Relaxed structures from a DFT study of interstitial H near the interface of amorphous ZrO2 on amorphous Al2O3

They can include metastable forms and reference structures, such as a clean host or a free molecule. Learned potentials proposed many of the starting structures, and made any amorphous part.

A periodic cell (Al52HO158Zr40, charge -1), relaxed in r2SCAN:
251
Lattice="11 0 0 0 11 0 0 0 23.5601" pbc="T T T"
O 0.689 4.5 0.134
Al 3.262 7.125 0.073
Zr 0.005 6.55 0.162
Zr 4.603 2.255 0.429
Zr 1.094 9.456 0.385
O 9.593 3.083 0.514
O 3.709 5.398 0.536
O 7.069 7.233 0.521
O 2.293 0.141 0.569
Zr 8.104 1.787 0.827
Zr 4.465 9.975 1.029
O 10.084 8.275 1.059
Zr 8.021 8.898 1.081
O 1.659 7.537 1.25
O 4.366 7.763 1.398
O 8.585 10.928 1.403
O 7.424 4.961 1.601
O 0.835 1.931 1.667
O 6.294 9.81 1.756
Zr 5.337 5.78 1.874
O 4.323 1.068 1.991
O 4.984 3.663 1.999
O 10.215 5.853 2.112
Zr 10.989 3.799 2.165
O 0.763 9.782 2.396
O 6.94 1.607 2.576
O 3.329 9.864 2.697
Zr 2.074 0.588 2.772
O 1.605 4.31 3.067
Zr 10.64 8.017 3.07
O 8.485 8.933 3.121
Zr 2.968 7.92 3.239
Zr 8.262 5.323 3.424
O 3.93 6.132 3.361
O 6.633 6.693 3.367
Zr 7.403 10.779 3.459
Zr 5.165 2.38 3.598
O 9.478 3.582 3.574
O 1.263 7.023 3.887
O 3.279 1.596 4.116
O 9.063 0.701 4.208
O 6.924 3.901 4.224
O 9.382 6.941 4.395
O 0.976 0.721 4.474
O 6.053 9.557 4.461
Zr 2.634 5.008 4.616
O 4.381 3.913 4.687
Zr 7.452 7.939 4.879
Zr 8.351 2.476 5.029
O 10.92 8.938 4.963
O 6.48 1.41 5.113
O 3.423 8.397 5.133
O 1.797 3.411 5.646
Zr 10.413 10.806 5.552
O 7.517 5.956 5.683
O 8.485 9.627 5.658
Zr 2.321 1.403 5.993
Zr 5.79 4.766 5.986
Zr 10.879 7.166 6.117
O 1.587 5.941 6.183
Zr 4.763 9.444 6.153
O 4.143 0.409 6.263
O 10.041 1.946 6.264
O 10.19 5.183 6.304
O 4.139 5.928 6.424
O 7.734 3.435 6.721
O 6.494 8.292 6.66
O 1.284 10.858 6.801
O 4.859 3.263 7.178
Zr 0.748 4.149 7.24
Zr 5.747 1.415 7.434
Zr 8.48 5.237 7.537
O 1.095 8.102 7.484
O 7.779 0.796 7.6
O 9.361 7.337 7.649
Zr 7.815 9.682 7.587
O 9.921 10.446 7.593
Zr 2.874 6.915 7.707
O 1.588 2.342 7.905
O 6.409 5.301 7.949
O 5.826 10.354 7.91
O 3.759 8.758 7.962
Zr 9.532 1.626 8.236
O 10.015 3.745 8.424
Zr 0.754 9.878 8.54
O 1.541 5.481 8.571
O 4.019 1.028 8.83
Zr 5.089 4.225 9.043
O 6.2 2.43 9.197
O 4.12 6.091 9.401
O 10.986 0.768 9.491
O 8.409 9.306 9.507
Zr 4.307 10.071 9.545
O 8.569 5.594 9.554
Zr 2.307 1.806 9.762
O 3.21 3.693 9.768
O 2.229 10.514 9.789
Zr 9.485 7.461 9.93
O 8.878 2.193 10.088
O 0.09 8.677 10.098
O 5.808 8.514 10.151
O 2.354 7.438 10.339
Zr 2.128 5.409 10.546
Zr 9.596 4.074 10.608
O 5.859 10.969 10.646
O 0.794 3.802 10.664
O 5.663 4.059 11.049
Zr 5.769 1.905 11.12
O 10.575 6.046 11.097
Zr 4.487 7.31 11.079
Zr 7.293 9.624 11.196
Zr 10.181 0.878 11.418
O 3.829 1.669 11.416
O 3.704 9.166 11.463
O 8.482 7.879 11.622
O 1.355 1.515 11.677
O 8.199 0.376 11.922
Zr 1.563 8.955 11.854
O 10.161 2.708 12.232
O 8.263 4.479 12.161
O 3.42 5.81 12.183
O 6.209 6.598 12.217
O 10.955 10.208 12.189
Al 6.539 4.868 12.286
Al 0.875 3.162 12.353
O 1.28 7.08 12.823
Al 2.832 1.311 12.855
Al 10.755 6.178 12.866
O 6.542 2.163 12.973
Al 7.578 7.368 13.139
O 7 9.127 13.189
O 0.549 4.665 13.295
O 2.243 10.638 13.273
Al 8.163 1.347 13.529
O 2.248 2.931 13.522
O 9.117 6.325 13.71
O 4.319 0.715 13.84
Al 2.834 6.503 13.773
H 0.968 8.948 13.752
O 9.83 0.71 13.871
O 6.635 4.645 14.052
Al 8.419 4.553 14.142
O 3.56 8.189 14.065
Al 0.342 10.558 14.057
Al 5.684 1.587 14.429
Al 3.613 10.065 14.359
O 8.696 2.83 14.467
O 7.066 0.495 14.746
O 4.409 5.889 14.676
Al 6.869 9.732 14.85
Al 1.506 4.041 14.852
O 6.782 7.317 14.915
O 0.868 1.165 15.068
Al 10.248 2.075 15.116
O 1.973 5.785 15.228
Al 4.913 7.576 15.162
Al 5.434 4.651 15.323
O 5.185 9.504 15.4
O 10.709 9.736 15.537
O 5.257 2.864 15.583
O 10.85 3.775 15.586
O 8.179 9.185 15.891
O 3.047 10.751 15.914
O 8.425 5.19 15.983
Al 8.188 7.324 16.102
Al 2.193 1.301 16.205
O 2.415 3.157 16.157
O 9.959 7.077 16.397
O 9.636 1.228 16.546
Al 10.226 5.164 16.619
Al 9.301 10.428 16.593
Al 0.004 8.467 16.732
O 4.31 7.403 16.832
Al 2.232 6.241 16.966
O 5.847 4.923 17.081
Al 4.329 10.285 17.142
Al 5.488 2.413 17.339
O 1.595 7.913 17.335
O 5.244 0.744 17.4
Al 7.628 4.676 17.528
O 0.699 5.5 17.539
O 7.226 2.864 17.576
O 7.345 7.15 17.69
O 7.986 0.01 17.835
Al 8.502 1.679 17.774
O 2.45 1.518 17.924
Al 2.51 3.363 17.946
O 10.26 9.649 17.907
Al 5.6 7.627 17.991
O 9.563 4.377 18.138
O 3.17 5.173 18.05
O 5.539 9.356 18.181
O 2.966 10.056 18.376
O 4.375 3.16 18.588
Al 4.87 4.985 18.632
Al 2.124 8.643 18.867
Al 6.879 10.23 18.909
O 1.142 3.529 19.13
Al 0.131 5.034 19.215
O 7.593 5.122 19.275
Al 2.654 0.489 19.432
O 9.117 2.062 19.353
O 5.283 6.59 19.357
Al 7.989 6.959 19.467
Al 10.665 10.358 19.465
O 0.828 0.619 19.746
O 9.717 6.862 19.672
O 7.638 8.841 19.714
Al 8.788 3.843 19.796
O 0.692 8.982 19.866
O 1.109 6.23 20.156
O 3.041 7.904 20.151
O 6.662 0.422 20.279
Al 0.963 2.292 20.387
O 5.308 4.434 20.447
O 2.717 1.983 20.464
Al 3.941 3.204 20.568
Al 10.999 7.544 20.605
O 9.418 10.783 20.605
Al 8.228 1.276 20.728
O 10.236 4.242 20.749
O 3.719 10.621 20.747
Al 2.674 6.3 20.996
O 7.801 3.044 21.068
Al 5.688 6.077 21.176
O 7.236 6.951 21.186
O 2.946 4.513 21.334
Al 5.235 0.285 21.445
Al 7.214 8.686 21.421
Al 3.933 8.869 21.379
O 5.03 2.221 21.588
O 5.628 9.359 21.711
Al 6.338 3.46 21.849
O 4.293 6.943 21.936
O 0.406 2.395 22.094
O 0.029 8.059 22.308
Al 9.472 10.626 22.358
O 8.402 1.005 22.5
Al 10.309 3.843 22.554
O 6.337 5.067 22.602
O 1.918 6.341 22.644
O 8.363 9.278 22.613
O 9.373 5.491 22.948
O 3.077 8.918 23.03
Al 2.451 4.538 23.106
O 0.017 10.953 23.092
O 5.068 0.356 23.222
O 2.72 2.767 23.43
Al 1.23 1.52 23.493
O 6.546 2.702 23.505
Al 7.709 5.689 23.532

A periodic cell (Al52HO158Zr40, net moment 1 μB), relaxed in r2SCAN:
251
Lattice="11 0 0 0 11 0 0 0 23.5601" pbc="T T T"
O 0.695 4.502 0.134
Al 3.271 7.127 0.074
Zr 0.012 6.552 0.155
Zr 4.614 2.248 0.421
Zr 1.103 9.458 0.38
O 9.597 3.086 0.512
O 3.715 5.4 0.542
O 7.077 7.237 0.516
O 2.3 0.143 0.569
Zr 8.117 1.78 0.82
O 10.091 8.281 1.05
Zr 4.476 9.973 1.035
Zr 8.03 8.902 1.068
O 1.66 7.54 1.26
O 4.37 7.762 1.405
O 8.592 10.926 1.415
O 7.43 4.966 1.596
O 0.842 1.933 1.661
O 6.304 9.807 1.76
Zr 5.342 5.78 1.873
O 4.332 1.065 1.988
O 4.993 3.661 1.997
O 10.213 5.856 2.11
Zr 10.996 3.798 2.157
O 0.766 9.791 2.394
O 6.952 1.604 2.584
O 3.332 9.862 2.703
Zr 2.083 0.589 2.762
O 1.611 4.31 3.071
Zr 10.642 8.031 3.059
O 8.495 8.928 3.118
Zr 2.966 7.919 3.239
Zr 8.278 5.327 3.405
O 3.932 6.133 3.365
O 6.641 6.691 3.374
Zr 7.417 10.773 3.453
Zr 5.181 2.38 3.589
O 9.488 3.587 3.572
O 1.254 7.034 3.903
O 3.298 1.59 4.115
O 9.072 0.719 4.204
O 6.938 3.909 4.22
O 9.387 6.943 4.396
O 0.983 0.737 4.466
O 6.054 9.558 4.459
Zr 2.649 5 4.609
O 4.398 3.911 4.69
Zr 7.455 7.937 4.876
Zr 8.359 2.491 5.03
O 10.912 8.949 4.963
O 6.49 1.424 5.139
O 3.429 8.388 5.142
Zr 10.415 10.821 5.524
O 1.811 3.399 5.647
O 7.517 5.967 5.704
O 8.478 9.649 5.652
Zr 2.345 1.409 5.976
Zr 5.811 4.758 5.982
Zr 10.883 7.144 6.081
Zr 4.769 9.443 6.145
O 1.585 5.921 6.174
O 4.159 0.415 6.282
O 10.045 1.961 6.282
O 10.179 5.163 6.292
O 4.147 5.913 6.445
O 7.707 3.446 6.719
O 6.499 8.304 6.664
O 1.311 10.855 6.775
O 4.858 3.254 7.182
Zr 0.73 4.123 7.217
Zr 5.771 1.42 7.422
Zr 8.485 5.239 7.546
O 1.095 8.09 7.458
O 7.799 0.803 7.636
Zr 7.82 9.688 7.583
O 9.938 10.454 7.58
Zr 2.868 6.905 7.693
O 9.373 7.321 7.652
O 1.569 2.322 7.916
O 5.832 10.363 7.921
O 6.42 5.299 7.974
O 3.76 8.748 7.964
Zr 9.563 1.615 8.26
O 10.003 3.738 8.436
Zr 0.758 9.874 8.456
O 1.528 5.452 8.556
O 3.996 1.018 8.873
Zr 5.093 4.214 9.025
O 6.191 2.423 9.215
O 4.101 6.061 9.412
O 0.015 0.74 9.528
O 8.414 9.296 9.5
Zr 4.327 10.062 9.531
O 8.601 5.592 9.579
Zr 2.26 1.782 9.781
O 3.211 3.653 9.779
O 2.21 10.437 9.82
Zr 9.483 7.45 9.928
O 8.945 2.171 10.137
O 5.809 8.508 10.145
O 0.075 8.717 10.052
O 2.313 7.42 10.269
Zr 2.123 5.346 10.504
O 0.822 3.716 10.645
Zr 9.61 4.061 10.633
O 5.851 10.966 10.673
Zr 5.649 1.902 11.115
O 5.596 4.055 11.067
O 10.653 6.076 11.125
Zr 4.5 7.281 11.059
Zr 7.298 9.627 11.192
Zr 10.197 0.853 11.472
O 3.729 1.602 11.451
O 3.703 9.132 11.451
O 8.463 7.865 11.606
Zr 1.588 8.97 11.563
O 1.308 1.437 11.757
O 8.223 0.349 11.946
O 8.239 4.438 12.141
O 3.295 5.91 12.188
O 6.184 6.57 12.201
O 10.194 2.731 12.289
Al 6.523 4.837 12.281
O 10.955 10.106 12.306
Al 0.904 3.17 12.37
Al 2.759 1.217 12.91
Al 10.807 6.293 12.913
O 6.479 2.116 12.951
O 1.214 7.456 12.966
Al 7.551 7.356 13.12
O 0.732 4.787 13.204
O 6.962 9.108 13.171
O 2.123 10.471 13.403
Al 8.118 1.343 13.528
O 2.242 2.887 13.55
O 9.069 6.303 13.661
O 4.262 0.634 13.826
Al 2.797 6.583 13.792
O 9.819 0.74 13.869
O 6.62 4.626 14.045
Al 8.402 4.554 14.133
O 3.575 8.191 14.141
Al 0.327 10.674 14.066
Al 5.627 1.534 14.414
Al 3.588 10.012 14.431
O 8.649 2.827 14.468
O 7.034 0.469 14.731
O 4.408 5.876 14.657
Al 1.547 4.076 14.839
H 10.941 6.852 14.8
Al 6.854 9.7 14.842
O 6.773 7.327 14.914
O 0.855 1.191 15.086
Al 10.226 2.121 15.093
O 2.003 5.812 15.248
Al 4.917 7.543 15.194
Al 5.408 4.619 15.308
O 10.817 9.631 15.4
O 10.842 3.83 15.481
O 5.189 9.494 15.458
O 5.218 2.824 15.564
O 8.225 9.179 15.831
O 8.433 5.213 15.968
O 3.054 10.781 15.953
Al 8.175 7.318 16.102
Al 2.187 1.324 16.23
O 2.395 3.178 16.173
O 9.632 1.223 16.506
O 9.945 7.098 16.463
Al 9.315 10.424 16.543
Al 10.241 5.167 16.61
Al 0.056 8.469 16.708
O 4.298 7.356 16.857
Al 2.279 6.249 16.991
O 5.848 4.889 17.062
Al 4.34 10.3 17.175
Al 5.492 2.41 17.331
O 1.623 7.913 17.341
O 5.279 0.738 17.432
O 7.237 2.845 17.531
Al 7.636 4.649 17.499
O 0.718 5.496 17.524
O 7.328 7.163 17.68
Al 8.499 1.652 17.752
O 10.343 9.711 17.821
O 8.009 10.973 17.808
O 2.464 1.533 17.94
Al 2.519 3.376 17.965
Al 5.587 7.625 18.012
O 9.574 4.357 18.105
O 3.185 5.165 18.082
O 5.529 9.348 18.209
O 2.967 10.065 18.393
O 4.394 3.153 18.593
Al 4.896 4.971 18.641
Al 2.127 8.651 18.878
Al 6.89 10.223 18.903
O 1.143 3.536 19.133
Al 0.134 5.042 19.209
O 7.598 5.107 19.239
O 9.108 2.051 19.328
Al 2.663 0.497 19.45
O 5.291 6.578 19.368
Al 10.676 10.374 19.432
Al 7.992 6.946 19.453
O 9.724 6.837 19.65
O 0.836 0.627 19.749
O 7.658 8.832 19.704
Al 8.794 3.832 19.776
O 0.668 8.977 19.837
O 1.115 6.233 20.153
O 3.04 7.912 20.161
O 6.676 0.417 20.271
Al 0.969 2.302 20.391
O 2.722 1.992 20.476
O 5.327 4.426 20.455
Al 3.954 3.204 20.578
Al 10.993 7.539 20.594
O 9.426 10.78 20.578
Al 8.236 1.272 20.72
O 10.236 4.236 20.735
O 3.726 10.626 20.759
Al 2.679 6.302 20.998
O 7.814 3.04 21.06
Al 5.692 6.073 21.185
O 7.248 6.939 21.176
O 2.96 4.518 21.338
Al 5.252 0.279 21.444
Al 7.227 8.677 21.411
Al 3.943 8.871 21.385
O 5.043 2.215 21.593
O 5.643 9.354 21.701
Al 6.353 3.457 21.849
O 4.301 6.946 21.94
O 0.41 2.4 22.095
O 0.034 8.057 22.296
Al 9.492 10.617 22.33
O 8.422 0.998 22.491
Al 10.31 3.845 22.547
O 6.344 5.064 22.608
O 1.925 6.344 22.648
O 8.376 9.276 22.601
O 9.381 5.492 22.941
O 3.086 8.92 23.037
Al 2.459 4.539 23.108
O 0.03 10.949 23.077
O 5.085 0.347 23.224
O 2.73 2.768 23.43
Al 1.24 1.524 23.487
O 6.56 2.697 23.506
Al 7.718 5.693 23.526

A periodic cell (Al52HO158Zr40, charge +1), relaxed in r2SCAN:
251
Lattice="11 0 0 0 11 0 0 0 23.5601" pbc="T T T"
O 0.715 4.509 0.132
Al 3.287 7.133 0.12
Zr 0.027 6.561 0.172
Zr 4.634 2.243 0.434
Zr 1.131 9.469 0.405
O 9.62 3.081 0.517
O 7.082 7.237 0.468
O 2.327 0.147 0.584
O 3.737 5.4 0.557
Zr 8.145 1.76 0.849
O 10.101 8.279 1.052
Zr 8.023 8.895 1.093
Zr 4.492 9.98 1.071
O 1.677 7.543 1.276
O 4.388 7.761 1.443
O 8.628 10.903 1.398
O 7.436 4.97 1.579
O 0.867 1.943 1.664
O 6.32 9.817 1.79
Zr 5.35 5.774 1.897
O 4.348 1.055 1.998
O 5.007 3.647 2.006
O 10.226 5.856 2.097
Zr 0.019 3.802 2.166
O 0.761 9.807 2.402
O 6.968 1.583 2.583
O 3.329 9.855 2.729
Zr 2.097 0.597 2.777
O 1.629 4.32 3.081
Zr 10.635 8.052 3.065
O 8.506 8.921 3.131
Zr 2.977 7.914 3.282
Zr 8.29 5.323 3.392
O 3.945 6.122 3.39
O 6.662 6.695 3.361
Zr 7.43 10.763 3.516
Zr 5.205 2.356 3.596
O 9.504 3.594 3.567
O 1.238 7.066 3.929
O 3.315 1.582 4.125
O 9.113 0.744 4.16
O 6.949 3.904 4.213
O 9.387 6.93 4.393
O 1.003 0.745 4.48
O 6.033 9.513 4.459
Zr 2.684 4.966 4.63
O 4.421 3.876 4.714
Zr 7.458 7.924 4.88
Zr 8.366 2.491 5.016
O 10.876 8.958 4.974
O 6.534 1.379 5.105
O 3.423 8.356 5.189
Zr 10.417 10.842 5.508
O 8.422 9.728 5.607
O 1.826 3.378 5.66
O 7.505 5.962 5.71
Zr 2.371 1.393 5.998
Zr 5.823 4.724 6.01
Zr 10.912 7.137 6.057
O 1.602 5.903 6.164
Zr 4.783 9.426 6.163
O 4.191 0.396 6.268
O 10.037 1.956 6.277
O 10.189 5.172 6.298
O 4.16 5.886 6.446
O 7.713 3.445 6.712
O 6.523 8.296 6.675
O 1.322 10.848 6.78
O 4.864 3.226 7.219
Zr 0.737 4.12 7.215
O 1.102 8.075 7.449
Zr 5.75 1.391 7.491
Zr 8.483 5.245 7.535
O 9.351 7.345 7.636
Zr 7.827 9.692 7.572
O 9.929 10.449 7.555
O 7.785 0.806 7.671
Zr 2.883 6.89 7.679
O 1.544 2.313 7.924
O 5.832 10.333 7.947
O 6.418 5.263 7.999
O 3.766 8.723 7.986
Zr 9.559 1.616 8.251
O 9.999 3.746 8.426
Zr 0.738 9.863 8.444
O 1.552 5.443 8.548
O 3.932 0.968 8.821
Zr 5.105 4.174 9.075
O 6.138 2.365 9.292
O 4.097 6.034 9.448
O 10.974 0.723 9.529
O 8.411 9.32 9.507
O 8.589 5.596 9.569
Zr 4.3 10.048 9.552
Zr 2.246 1.762 9.776
O 3.215 3.622 9.804
O 2.173 10.409 9.842
Zr 9.461 7.462 9.893
O 0.068 8.689 10.027
O 8.931 2.198 10.123
O 5.8 8.498 10.179
O 2.303 7.405 10.309
Zr 2.135 5.329 10.497
O 0.811 3.711 10.607
Zr 9.618 4.076 10.593
O 5.806 10.952 10.684
O 5.61 4.025 11.125
O 10.671 6.067 11.054
Zr 4.474 7.277 11.089
Zr 7.276 9.634 11.178
Zr 5.671 1.871 11.256
O 3.732 1.54 11.446
Zr 10.122 0.888 11.465
Zr 1.558 8.973 11.547
O 3.685 9.124 11.47
O 8.461 7.84 11.597
O 1.274 1.444 11.749
O 8.107 0.449 11.925
O 8.253 4.507 12.158
O 3.259 5.917 12.232
O 6.169 6.594 12.227
O 10.889 10.111 12.244
O 10.176 2.771 12.276
Al 0.894 3.173 12.328
Al 6.523 4.868 12.301
Al 10.824 6.274 12.809
Al 2.734 1.224 12.899
O 1.129 7.47 13.04
O 6.358 2.103 13.13
Al 7.561 7.376 13.116
O 0.725 4.788 13.168
O 7.025 9.126 13.169
O 2.085 10.436 13.301
O 2.26 2.92 13.484
Al 8.018 1.371 13.56
O 9.207 6.34 13.722
O 9.769 0.747 13.801
Al 2.729 6.594 13.825
O 4.14 0.666 13.934
Al 0.302 10.681 13.97
Al 8.448 4.572 14.063
O 6.679 4.747 14.073
O 3.51 8.183 14.154
Al 3.501 9.986 14.378
O 8.644 2.857 14.476
Al 5.525 1.43 14.713
O 4.347 5.932 14.736
O 7.059 0.452 14.787
Al 1.576 4.025 14.779
Al 6.867 9.7 14.833
O 6.789 7.358 14.918
O 0.884 1.181 14.958
Al 10.228 2.058 15.002
H 10.118 7.164 15.197
Al 4.892 7.601 15.212
Al 5.428 4.714 15.298
O 1.867 5.785 15.265
O 5.17 9.517 15.344
O 10.813 9.713 15.344
O 10.881 3.722 15.399
O 5.196 2.987 15.54
O 8.192 9.216 15.897
O 2.867 10.563 15.937
O 8.495 5.293 16.058
Al 8.131 7.363 16.145
Al 2.181 1.222 16.174
O 2.357 3.118 16.15
O 10.021 7.314 16.161
O 9.668 1.246 16.469
Al 10.149 4.706 16.639
Al 9.247 10.498 16.578
O 5.081 0.813 16.718
Al 0.152 8.66 16.664
O 4.437 7.606 16.91
Al 1.963 6.144 17.004
Al 4.34 10.207 17.032
O 5.868 4.986 17.063
Al 5.392 2.418 17.247
O 1.586 7.866 17.357
Al 7.58 4.526 17.486
O 7.085 2.758 17.619
O 0.387 5.471 17.599
O 7.41 7.265 17.747
Al 8.633 1.845 17.767
O 9.334 3.719 17.844
O 10.35 9.765 17.808
O 8.052 0.115 17.851
O 2.449 1.46 17.898
Al 2.517 3.292 17.935
O 3.073 5.191 17.992
Al 5.693 7.78 18.081
O 5.654 9.548 18.18
O 3.062 10.041 18.388
O 4.332 3.174 18.506
Al 4.813 5.059 18.556
Al 2.209 8.628 18.864
Al 7.054 10.249 18.965
O 1.146 3.55 19.116
O 7.819 5.114 19.162
O 5.306 6.623 19.341
Al 2.686 0.467 19.446
O 9.204 1.951 19.437
Al 0.233 5.105 19.386
Al 10.697 10.388 19.444
Al 8.099 6.932 19.464
O 9.843 6.812 19.66
O 7.737 8.825 19.745
O 0.873 0.619 19.767
Al 8.829 3.731 19.768
O 0.729 8.997 19.79
O 1.228 6.297 20.174
O 3.097 7.939 20.188
O 6.707 0.43 20.296
O 5.346 4.441 20.34
O 2.758 2.016 20.406
Al 0.995 2.293 20.382
Al 3.983 3.231 20.562
Al 0.076 7.599 20.612
O 9.46 10.705 20.624
O 10.256 4.256 20.692
Al 8.275 1.232 20.77
O 3.745 10.643 20.778
O 7.84 3.023 21.061
Al 5.72 6.059 21.143
Al 2.773 6.339 21.056
O 7.292 6.904 21.142
O 3.001 4.535 21.343
Al 7.26 8.639 21.445
Al 3.978 8.893 21.415
Al 5.28 0.28 21.456
O 5.059 2.234 21.58
O 5.683 9.353 21.684
Al 6.388 3.424 21.864
O 4.353 6.939 21.951
O 0.434 2.423 22.08
O 0.081 8.091 22.306
Al 9.522 10.585 22.381
O 8.461 0.979 22.518
Al 10.328 3.847 22.569
O 6.362 5.042 22.558
O 8.397 9.25 22.629
O 1.957 6.354 22.668
O 9.401 5.486 22.924
Al 2.484 4.541 23.12
O 3.128 8.918 23.061
O 0.07 10.966 23.088
O 5.098 0.342 23.229
O 2.752 2.766 23.421
Al 1.256 1.524 23.492
O 6.586 2.673 23.509
Al 7.724 5.686 23.504
